Relaxed structures: amorphous Ni37Pt23Nb20P20

A learned potential made each cell by melting and quenching, and DFT then relaxed it at 0 K.

A cell of the glass, with its volume free (20 Nb, 37 Ni, 20 P and 23 Pt atoms), relaxed in r2SCAN:
100
Lattice="11.0848 0 0 0 11.0848 0 0 0 11.0848" pbc="T T T"
P 3.695 10.891 0.049
P 9.604 5.175 0.249
Nb 0.508 3.597 0.252
P 9.286 8.738 0.277
Nb 10.181 0.245 0.576
Nb 8.803 2.708 0.572
Ni 5.759 10.298 0.625
Ni 7.184 8.061 0.899
P 7.615 0.476 0.974
Ni 4.669 4.314 1.126
Pt 1.533 1.089 1.34
Ni 2.387 7.666 1.319
Nb 7.213 5.329 1.364
P 4.128 6.469 1.434
Ni 9.283 6.866 1.539
Ni 6.306 2.216 1.621
Pt 0.591 5.821 1.749
Pt 0.109 8.74 1.713
P 3.097 2.955 1.88
Ni 4.166 0.926 1.952
Ni 8.618 9.872 2.084
P 10.635 2.145 2.298
Ni 4.837 8.415 2.299
Nb 2.506 9.938 2.402
Ni 6.474 10.857 2.805
Ni 1.292 3.493 2.976
P 6.929 8.636 2.969
Nb 9.652 4.344 3.052
Ni 2.776 5.796 3.183
Pt 5.393 5.989 3.317
Pt 10.743 10.892 3.393
Nb 8.421 1.393 3.452
Pt 7.033 3.794 3.54
P 5.681 1.703 3.714
Ni 2.364 1.289 3.792
Pt 8.044 6.471 3.869
Ni 10.491 7.306 3.918
Pt 3.987 3.541 3.954
P 0.73 5.413 4.047
P 0.837 8.932 4.072
Ni 3.004 8.156 4.163
Pt 4.41 10.356 4.192
Ni 10.939 2.155 4.571
Nb 8.711 9.199 4.637
Nb 5.655 8.169 5.09
Ni 6.672 0.333 5.196
Ni 2.081 10.335 5.337
P 9.234 3.209 5.411
Pt 3.786 6.076 5.56
Nb 4.08 1.387 5.74
Nb 9.949 5.561 5.728
P 1.465 1.353 5.782
Nb 1.875 3.984 5.765
Nb 6.385 5.157 5.753
Nb 1.362 7.108 5.911
Pt 9.194 0.595 6.047
Ni 10.819 9.063 5.987
Pt 7.133 2.655 6.135
P 7.1 9.678 6.421
Pt 7.939 7.12 6.562
Ni 3.468 8.715 6.601
Pt 4.375 3.776 6.755
Ni 5.057 10.46 6.873
Nb 10.844 2.728 7.403
Ni 8.407 4.567 7.448
P 4.624 7.096 7.428
Pt 0.474 11.048 7.381
P 0.69 5.216 7.628
Ni 8.87 9.548 7.58
Ni 2.308 2.011 7.667
Pt 10.284 7.216 7.863
Nb 7.243 0.633 7.996
Ni 6.26 8.457 8.035
Ni 2.77 6.195 8.218
Pt 1.477 8.567 8.211
Pt 4.752 1.624 8.313
Pt 6.315 5.852 8.383
Nb 2.942 10.74 8.635
Ni 6.67 3.173 8.665
Ni 9.512 0.915 8.979
P 8.847 2.967 8.971
Ni 1.61 3.831 9.075
Ni 10.261 4.847 9.184
Ni 5.361 10.411 9.325
Pt 4.361 4.276 9.364
Nb 8.288 7.254 9.617
Pt 10.449 9.674 9.552
Pt 0.902 1.306 9.759
Ni 7.879 4.723 10.042
P 2.581 7.591 9.981
Ni 7.853 10.2 10.116
P 6.08 8.56 10.207
Ni 6.428 1.326 10.4
Nb 0.195 7.149 10.48
Nb 3.328 2.213 10.579
P 6.171 3.505 10.845
Ni 5.507 6.458 10.837
Pt 2.515 5.394 10.933
Ni 4.042 8.768 10.921
Ni 1.68 9.792 10.902

A cell of the glass, with its volume free (20 Nb, 37 Ni, 20 P and 23 Pt atoms), relaxed in r2SCAN:
100
Lattice="11.1131 0 0 0 11.1131 0 0 0 11.1131" pbc="T T T"
Pt 1.121 3.459 0.074
Nb 6.233 4.519 0.114
Ni 0.764 6.319 0.077
Ni 4.939 2.138 0.191
Nb 1.168 8.986 0.203
P 3.687 3.95 0.258
Pt 9.592 7.877 0.32
Pt 4.022 9.013 0.446
Ni 8.015 10.02 0.47
Ni 9.441 0.997 1.044
Pt 9.499 3.59 1.035
Nb 3.076 6.548 0.998
P 8.574 5.914 1.176
Nb 5.785 11.038 1.251
P 0.359 0.258 1.353
Pt 5.758 6.838 1.458
Nb 2.9 0.169 1.658
Ni 2.917 2.703 1.89
Ni 0.223 7.463 2.127
Pt 6.543 2.558 2.167
Ni 1.619 4.981 2.189
Nb 9.987 9.701 2.312
Pt 4.48 4.678 2.397
Nb 0.368 2.681 2.525
Nb 7.531 8.429 2.505
Pt 2.327 8.721 2.531
Ni 7.884 0.107 2.812
Pt 10.23 5.343 2.872
Ni 4.81 9.018 3.003
Nb 7.35 4.956 3.113
Pt 8.872 2.412 3.497
Ni 0.881 0.315 3.584
Pt 4.952 0.887 3.574
P 2.707 1.516 3.851
Ni 5.411 6.608 4.016
P 6.308 10.166 3.995
Nb 1.397 6.465 4.083
Ni 9.563 7.692 4.066
P 3.455 7.722 4.447
Pt 2.479 3.82 4.463
Pt 0.522 9.048 4.489
Ni 3.028 10.399 4.529
Ni 6.129 2.899 4.684
P 4.783 4.559 4.704
Ni 9.757 10.868 4.663
P 10.689 1.695 4.762
P 7.471 7.107 4.775
Ni 10.813 3.893 4.935
Ni 8.975 5.516 5.081
Ni 7.913 9.272 5.149
Ni 7.359 0.729 5.198
Nb 5.254 8.512 5.798
Ni 3.578 5.932 5.983
Nb 0.986 0.004 6.143
Pt 8.284 3.285 6.062
P 1.282 4.845 6.117
Pt 11.014 6.91 6.13
Nb 6.557 5.316 6.328
P 3.681 10.515 6.56
P 8.801 10.816 6.631
P 6.211 1.929 6.702
Ni 8.574 7.404 6.744
Pt 4.27 3.22 6.769
Nb 2.263 8.477 6.806
Ni 10.278 9.262 6.791
Ni 10.581 2.305 6.851
Pt 6.585 10.261 7.212
Nb 10.059 4.835 7.473
Ni 1.716 6.109 7.836
Ni 4.669 0.751 7.86
Ni 8.073 1.431 7.866
Ni 1.481 3.65 7.924
P 3.863 6.89 8.013
Pt 6.356 7.519 8.085
Ni 10.223 0.227 8.228
P 1.025 1.565 8.201
Ni 2.428 10.879 8.372
P 0.594 9.679 8.482
Pt 7.754 4.159 8.726
Pt 5.069 4.941 8.718
P 8.44 6.458 8.662
Nb 4.433 9.347 8.838
Ni 5.857 2.484 8.893
Nb 10.83 7.467 8.953
Nb 8.411 9.131 8.967
Nb 3.318 2.472 9.298
Nb 10.167 2.71 9.524
P 0.485 4.99 9.467
Ni 2.431 7.667 9.68
Pt 6.408 0.062 9.775
P 8.791 0.483 9.927
Ni 2.712 5.176 9.87
Ni 4.801 6.974 10.163
Ni 3.893 0.224 10.326
Ni 9.483 5.399 10.301
Ni 10.375 10.146 10.392
Pt 1.374 0.771 10.483
Ni 7.363 6.907 10.537
Pt 7.615 2.334 10.793
P 6.309 8.776 10.932

A cell of the glass, with its volume free (20 Nb, 37 Ni, 20 P and 23 Pt atoms), relaxed in r2SCAN:
100
Lattice="11.1045 0 0 0 11.1045 0 0 0 11.1045" pbc="T T T"
P 2.945 8.426 0.031
Pt 5.251 8.573 0.091
Nb 4.865 2.328 0.207
Nb 0.491 2.008 0.706
Nb 1.224 10.196 0.692
Ni 7.704 7.563 0.79
Nb 7.894 10.124 0.756
Pt 7.902 4.959 1
P 5.894 6.335 1.036
Ni 4.478 4.628 1.242
Nb 10.015 6.466 1.389
Pt 1.329 7.551 1.406
P 2.989 0.818 1.477
Pt 7.217 1.727 1.464
Ni 9.392 2.93 1.552
Ni 2.686 3.054 1.553
Pt 5.243 11.021 1.733
Pt 10.009 0.267 1.837
Pt 0.377 4.329 1.977
Ni 3.452 9.276 2.091
Ni 5.969 8.49 2.401
Ni 2.44 5.71 2.695
Pt 10.473 8.826 2.818
P 8.132 8.461 2.885
Pt 6.297 4.015 2.992
Ni 4.888 6.235 2.975
Ni 7.415 6.405 3.141
Nb 1.37 10.895 3.3
Ni 11.05 2.222 3.415
P 3.854 4.137 3.35
Ni 9.441 4.854 3.45
Nb 7.417 10.809 3.498
Ni 2.587 2.017 3.613
Ni 0.215 6.51 3.724
Pt 8.427 2.304 3.785
P 4.42 8.094 3.881
Nb 5.593 1.705 3.96
Pt 2.094 8.181 4.012
Ni 4.495 10.3 4.267
Nb 1.305 4.158 4.413
Pt 9.968 11.061 4.47
Ni 6.446 8.64 4.683
Ni 3.375 5.91 4.883
Pt 8.899 7.516 4.986
Ni 7.821 4.325 5.215
P 3.433 0.919 5.264
Nb 5.93 5.98 5.323
Ni 3.797 3.357 5.407
P 10.252 5.581 5.438
Nb 0.082 8.822 5.538
Nb 0.875 1.228 5.68
P 6.123 10.848 5.706
Ni 2.356 10.119 5.835
Pt 10.15 3.225 5.93
Ni 4.156 8.29 6.036
Ni 8.099 9.933 5.985
Ni 1.224 6.272 6.097
P 5.967 3.583 6.194
Nb 7.812 1.661 6.252
Ni 5.061 1.631 6.702
P 9.976 10.817 6.785
Pt 1.638 3.598 6.986
P 3.814 6.248 6.963
Pt 6.76 7.963 6.985
Pt 8.514 5.95 7.175
P 3.489 9.74 7.695
Nb 2.66 1.081 7.756
Ni 5.833 5.596 7.845
P 0.709 7.765 7.761
Ni 0.72 10.234 7.771
Ni 5.636 10.54 7.839
Nb 9.413 8.408 7.883
Ni 8.728 3.606 8.001
Nb 10.947 5.126 8.165
Ni 8.397 10.883 8.239
Nb 10.58 1.7 8.288
Ni 6.318 3.147 8.312
Ni 2.2 6.208 8.401
Nb 3.837 3.935 8.461
Nb 4.787 7.893 8.665
P 4.721 1.611 8.927
P 8.036 1.758 8.854
P 7.517 5.032 9.169
Ni 2.131 8.767 9.164
Pt 7.146 9.039 9.408
Ni 1.428 2.862 9.477
P 1.283 0.542 9.732
Ni 9.209 6.11 9.959
Ni 0.077 7.717 10.001
Pt 10.3 10.274 10.007
Pt 6.534 0.491 10.209
Nb 3.739 10.752 10.231
Pt 10.106 3.669 10.29
Ni 5.75 4.892 10.312
Ni 7.556 3.148 10.419
P 9.149 8.271 10.426
Pt 3.598 6.262 10.558
Ni 9.163 1.289 10.727
Pt 0.941 5.44 10.657
P 2.886 4.035 10.752

A cell of the glass, with its volume free (20 Nb, 37 Ni, 20 P and 23 Pt atoms), relaxed in r2SCAN:
100
Lattice="11.0787 0 0 0 11.0787 0 0 0 11.0787" pbc="T T T"
Ni 10.7 5.304 0.247
Ni 2.638 1.956 0.321
Pt 4.513 5.197 0.262
P 6.595 1.086 0.363
P 9.921 3.159 0.412
Ni 7.97 4.505 0.376
P 8.837 6.469 0.351
Ni 2.871 9.151 0.783
Nb 9.238 8.954 1
Pt 6.184 9.35 1.07
Ni 1.792 4.176 1.247
Nb 6.637 6.755 1.416
Pt 0.421 7.521 1.462
Ni 5.063 2.064 1.694
P 5.999 4.072 1.716
Ni 0.795 10.148 1.73
Ni 7.956 11.002 1.678
Nb 8.067 2.382 2.028
Ni 4.015 7.321 1.966
Ni 3.091 0.242 2.071
P 10.031 0.057 2.233
P 2.183 6.092 2.206
Nb 0.521 1.976 2.254
P 2.968 2.467 2.384
Pt 10.367 4.265 2.521
P 4.313 9.55 2.535
Ni 9.133 6.751 2.578
Ni 7.708 4.778 2.87
Ni 5.302 5.596 3.174
Pt 6.023 0.047 3.308
Pt 7.508 8.694 3.388
Nb 2.162 8.619 3.452
Pt 10.32 8.846 3.527
Pt 4.095 3.595 4.013
Nb 0.425 6.347 4.119
Ni 0.465 10.997 4.116
P 7.005 2.011 4.193
Ni 3.052 6.138 4.179
Ni 2.46 1.366 4.258
Ni 9.255 2.697 4.326
Nb 8.629 11.034 4.311
Pt 4.968 7.991 4.47
Ni 7.033 6.424 4.592
P 0.233 2.07 4.7
Ni 3.947 10.411 4.702
Pt 9.277 5.243 4.78
Ni 6.497 4.059 4.888
Ni 1.644 3.685 5.154
Ni 5.183 1.429 5.328
Nb 8.885 7.906 5.503
P 1.981 10.404 5.612
Pt 0.654 8.438 5.834
P 3.444 2.515 5.96
Nb 4.652 5.7 6.036
Nb 6.328 10.18 5.96
Ni 10.077 1.008 6.193
Pt 7.688 2.04 6.387
Pt 1.954 5.919 6.445
Ni 1.385 1.351 6.553
P 9.008 10.264 6.625
Pt 10.518 3.503 6.657
Nb 3.36 8.512 6.682
Nb 7.82 4.843 6.93
Pt 6.5 7.53 6.851
Pt 10.3 6.146 7.142
Pt 5.287 3.485 7.238
Nb 3.711 0.29 7.359
Nb 2.173 3.486 7.743
Ni 9.88 8.538 7.783
Nb 0.511 10.381 7.946
Ni 7.71 9.528 8.17
P 4.614 7.155 8.33
Pt 6.29 0.848 8.428
P 10.966 1.915 8.384
P 8.286 6.989 8.382
Pt 1.354 7.848 8.412
Ni 9.104 0.684 8.453
Pt 5.211 9.508 8.513
P 7.249 3.082 8.675
Ni 3.761 5.207 8.756
Ni 1.832 1.079 9.146
Pt 0.942 5.34 9.092
Nb 9.478 4.336 9.182
Nb 6.414 5.563 9.31
Ni 2.715 9.766 9.328
Pt 4.092 2.321 9.354
P 9.633 9.683 9.675
Ni 10.092 7.29 9.879
Ni 0.654 3.027 10.235
Ni 7.558 8.006 10.219
P 2.695 3.999 10.33
Ni 7.699 10.591 10.341
Ni 8.266 2.155 10.354
Ni 0.616 9.152 10.502
Pt 4.803 7.787 10.566
Ni 6.059 3.19 10.651
Nb 4.485 11.061 10.68
Nb 10.467 0.669 10.795
Nb 2.282 6.897 10.788
P 1.862 10.977 11.077

A cell of the glass, with its volume free (20 Nb, 37 Ni, 20 P and 23 Pt atoms), relaxed in r2SCAN:
100
Lattice="11.0795 0 0 0 11.0795 0 0 0 11.0795" pbc="T T T"
Nb 10.032 1.144 0
Nb 7.666 3.563 0.106
Pt 5.811 1.339 0.213
Pt 10.925 5.16 0.312
Nb 4.661 4.183 0.611
Pt 0.284 7.751 0.676
Ni 6.143 7.737 0.774
Ni 7.943 10.41 0.981
Nb 1.558 3.288 1.083
Pt 2.54 6.013 1.057
P 9.073 8.403 1.052
Ni 5.073 10.149 1.216
P 6.676 5.607 1.332
Ni 10.475 10.031 1.266
Nb 2.23 9.689 1.524
P 7.889 1.513 1.563
Nb 3.61 1.22 1.742
Ni 0.696 0.937 1.86
Pt 9.924 3.109 1.904
Ni 4.751 6.231 2.394
P 6.744 9.107 2.393
Nb 9.674 6.344 2.481
Pt 6.122 2.845 2.561
P 2.764 7.531 2.77
Ni 9.434 0.559 2.858
Pt 3.406 3.786 2.928
Ni 7.965 4.616 2.878
Ni 7.079 7.024 3.049
Pt 0.96 5.292 3.06
Ni 4.611 8.717 3.166
Nb 6.391 0.232 3.326
Ni 0.657 7.982 3.283
P 0.319 10.23 3.26
Nb 9.037 9.036 3.551
Ni 2.044 0.417 3.782
Pt 0.681 2.676 3.812
P 3.892 10.439 4.197
Pt 4.231 1.676 4.289
Nb 8.781 2.515 4.284
Nb 6.001 4.648 4.515
Ni 9.961 4.83 4.477
Pt 3.233 6.118 4.568
P 5.483 7.042 4.572
P 10.38 7.173 4.823
Ni 6.544 8.931 4.849
Pt 8.17 10.994 5.332
Nb 10.88 0.445 5.378
Nb 8.02 6.732 5.538
Ni 2.178 2.079 5.694
Pt 6.471 2.135 5.688
Ni 4.039 3.801 5.745
Nb 1.438 4.525 5.674
Ni 1.279 7.308 5.921
Nb 3.74 8.484 5.876
Ni 5.408 10.857 5.904
Ni 10.499 3.059 6.038
Ni 2.588 10.828 6.03
Pt 8.222 4.187 6.219
Ni 9.62 9.004 6.19
P 0.914 9.459 6.337
Ni 10.29 5.845 6.68
Ni 5.824 7.214 6.731
Pt 3.394 5.917 7.331
P 0.919 2.036 7.391
P 4.869 2.694 7.412
Ni 6 4.776 7.413
Nb 7.009 9.359 7.388
P 4.085 10.375 7.594
P 9.118 10.789 7.599
Ni 2.766 3.318 7.783
P 8.965 7.482 7.828
P 1.059 6.197 7.883
Ni 0.173 0.002 8.008
Nb 9.526 2.166 8.049
Ni 7.177 2.633 8.111
Ni 0.104 8.369 8.084
Ni 0.311 4.163 8.193
Ni 2.176 9.591 8.153
Ni 2.703 0.96 8.27
Pt 5.427 0.759 8.596
Pt 4.353 8.259 8.577
Pt 8.34 4.811 8.863
P 4.639 5.091 9.125
Nb 6.654 6.882 9.111
Ni 10.355 6.428 9.24
Ni 5.405 3.164 9.53
Pt 7.981 0.58 9.584
Ni 0.898 2.195 9.606
Nb 9.253 9.161 9.735
Nb 2.015 7.457 9.78
Pt 2.354 4.614 9.88
Pt 6.388 9.51 10.003
P 10.144 3.476 10.071
Pt 0.775 9.938 10.184
Ni 3.544 10.682 10.315
Ni 3.382 2.185 10.409
Ni 4.461 6.566 10.608
P 1.763 0.804 11.028
Pt 8.444 6.481 11.009
P 4.151 8.659 11.043

A cell of the glass, with its volume free (20 Nb, 37 Ni, 20 P and 23 Pt atoms), relaxed in r2SCAN:
100
Lattice="11.101 0 0 0 11.101 0 0 0 11.101" pbc="T T T"
Pt 3.064 5.399 0.286
Pt 2.86 8.211 0.423
Ni 7.145 1.396 0.455
Nb 7.849 7.349 0.488
Pt 0.691 10.143 0.513
Pt 9.777 5.298 0.583
Nb 0.364 7.481 0.645
Ni 9.448 9.258 0.791
P 5.035 1.402 1.036
Pt 1.435 1.752 0.965
Pt 5.922 9.32 1.128
Pt 5.404 6.483 1.182
Nb 3.275 10.678 1.155
Nb 5.222 3.876 1.575
P 2.414 3.732 1.736
Nb 8.828 2.871 1.78
P 10.43 0.504 1.883
Ni 0.254 3.809 2.005
Ni 8.128 10.958 2.162
Pt 7.466 5.207 2.361
Pt 9.412 7.456 2.567
Ni 1.607 8.898 2.646
Ni 6.414 1.761 2.798
Pt 0.846 6.235 2.824
Nb 3.899 7.852 2.884
Nb 3.553 1.899 2.979
Ni 6.563 7.666 3.079
Ni 10.374 9.808 3.106
Pt 3.374 5.238 3.25
Nb 5.308 10.376 3.403
Ni 0.87 0.917 3.467
Ni 9.798 4.979 3.52
P 2.726 10.653 3.568
P 10.456 2.848 3.802
Ni 9.486 0.875 3.993
Ni 1.494 3.279 4.092
P 5.459 3.275 4.142
P 7.318 0.539 4.337
Nb 8.194 9.16 4.33
Ni 8.109 6.438 4.484
P 1.307 7.801 4.509
Nb 7.957 3.059 4.64
Nb 5.682 5.651 4.759
Ni 1.115 9.968 4.939
P 5.701 8.332 4.976
Ni 5.2 1.346 5.192
Ni 2.591 1.063 5.297
Ni 3.626 3.362 5.32
Pt 3.077 6.753 5.424
P 10.132 10.395 5.441
P 9.92 6.089 5.51
Nb 3.613 9.57 5.634
Ni 10.64 4.079 5.669
Ni 10.631 8.157 5.667
Ni 6.343 10.309 5.861
Nb 0.103 1.465 6.106
P 1.643 3.785 6.217
Ni 8.217 4.882 6.445
Ni 7.194 7.568 6.423
Nb 8.308 0.744 6.714
Ni 5.745 3.594 6.683
Ni 1.677 8.371 7.032
Ni 8.831 9.316 6.951
P 3.742 0.448 7.069
P 9.272 2.993 7.051
P 6.374 5.56 7.264
Nb 0.823 6.07 7.264
Nb 4.749 7.44 7.347
Ni 1.625 10.861 7.331
Pt 3.397 4.937 7.398
Ni 9.381 6.871 7.449
Ni 2.384 2.153 7.585
Pt 5.812 1.181 7.799
Ni 0.249 3.471 7.996
P 10.658 8.574 8.036
Pt 6.487 9.536 8.208
P 4.351 2.97 8.441
Ni 7.554 3.018 8.4
Pt 3.614 9.576 8.432
Pt 10.283 10.919 8.516
P 0.519 1.565 8.952
Nb 9.358 4.848 9.03
Pt 7.438 6.855 9.027
Pt 2.684 6.936 9.095
Ni 7.797 0.561 9.292
Ni 1.127 9.013 9.411
Nb 5.105 5.248 9.485
Ni 8.631 9.18 9.49
Pt 2.361 0.429 9.843
Ni 10.027 7.281 9.791
Pt 0.718 5.306 9.883
Nb 2.35 3.237 9.972
Pt 5.1 7.951 10.024
Nb 5.186 10.947 10.146
P 8.556 2.491 10.244
Ni 5.5 2.602 10.242
Ni 10.709 2.963 10.497
Pt 7.266 4.503 10.803
Ni 9.569 0.637 11.036
P 7.7 10.325 11.098
